Relaxed structures: Zn0.5Cd0.5Se/ZnSe0.5Te0.5 on InP(001)

Each layer is strained to the substrate's lattice, and an alloy is one quasirandom cell.

A superlattice of the two layers (Cd12Se38Te10Zn36), relaxed in r2SCAN:
96
Lattice="8.3226 0 0 0 8.3226 0 0 0 35.1113" pbc="T T T"
Zn 0.018 0.032 0.69
Cd 0.028 4.151 0.675
Cd 4.163 0.088 0.832
Cd 4.133 4.059 0.784
Se 6.404 0.112 2.207
Se 1.938 0.008 2.265
Se 6.274 4.049 2.31
Se 2.05 4.157 2.395
Zn 2.03 2.046 3.686
Zn 6.32 2.049 3.709
Zn 2.042 6.279 3.682
Cd 6.291 6.275 3.727
Se 4.165 1.96 4.966
Se 0.02 2.08 5.131
Se 4.038 6.352 5.105
Se 0.137 6.24 5.238
Zn 0.04 0.032 6.525
Zn 4.124 0.041 6.504
Zn 0.041 4.127 6.534
Cd 4.115 4.109 6.518
Se 6.242 0.002 7.795
Se 2.084 0.123 7.925
Se 6.356 4.164 7.928
Se 1.96 4.05 8.06
Zn 2.046 2.042 9.47
Cd 6.303 2.034 9.486
Cd 2.033 6.293 9.467
Cd 6.3 6.294 9.483
Se 4.049 2.077 10.872
Se 0.137 1.945 11.028
Se 4.161 6.236 11.013
Se 0.011 6.36 11.172
Zn 0.057 0.036 12.598
Cd 4.088 0.041 12.551
Cd 0.047 4.107 12.558
Cd 4.092 4.108 12.554
Se 6.33 0.143 13.956
Se 6.227 4.04 14.089
Se 1.98 0.002 14.153
Se 2.074 4.159 14.254
Zn 6.236 2.045 15.498
Cd 6.246 6.299 15.45
Zn 2.059 2.056 15.555
Zn 2.053 6.265 15.56
Se 4.17 2.038 16.882
Se 8.288 2.055 16.889
Se 0.063 6.263 16.995
Se 4.078 6.274 16.966
Zn 4.223 4.135 18.232
Zn 8.245 4.123 18.238
Zn 4.137 0.017 18.331
Zn 8.32 0.033 18.32
Se 2.058 0.035 19.705
Se 6.243 0.011 19.665
Te 2.067 4.13 19.727
Se 6.242 4.137 19.664
Zn 6.314 6.243 21
Zn 6.247 2.062 21.065
Zn 1.995 6.351 21.117
Zn 2.072 1.977 21.212
Se 4.202 2.026 22.499
Se 8.276 2.053 22.5
Te 4.192 6.261 22.539
Se 8.279 6.286 22.496
Zn 8.304 4.173 23.81
Zn 8.23 0.016 23.918
Zn 4.169 4.024 23.92
Zn 4.266 0.095 24.031
Se 6.282 0.049 25.444
Te 2.044 4.113 25.436
Te 6.272 4.137 25.449
Te 2.053 0.027 25.453
Zn 6.257 6.362 26.856
Zn 6.335 1.99 26.973
Zn 2.1 6.224 26.969
Zn 1.967 2.071 27.083
Se 8.277 2.047 28.496
Te 4.191 2.07 28.502
Te 4.214 6.275 28.499
Te 8.297 6.265 28.479
Zn 8.217 4.063 29.911
Zn 8.312 0.088 29.997
Zn 4.171 0.016 30.112
Zn 4.301 4.172 30.05
Se 2.042 0.032 31.404
Se 6.285 0.032 31.43
Te 2.041 4.148 31.412
Se 6.312 4.133 31.476
Zn 6.374 6.273 32.777
Zn 1.948 6.353 32.83
Zn 2.063 1.99 32.894
Zn 6.271 2.052 32.876
Se 4.168 2.054 34.182
Te 4.175 6.255 34.207
Se 0.011 1.971 34.279
Se 8.312 6.366 34.312
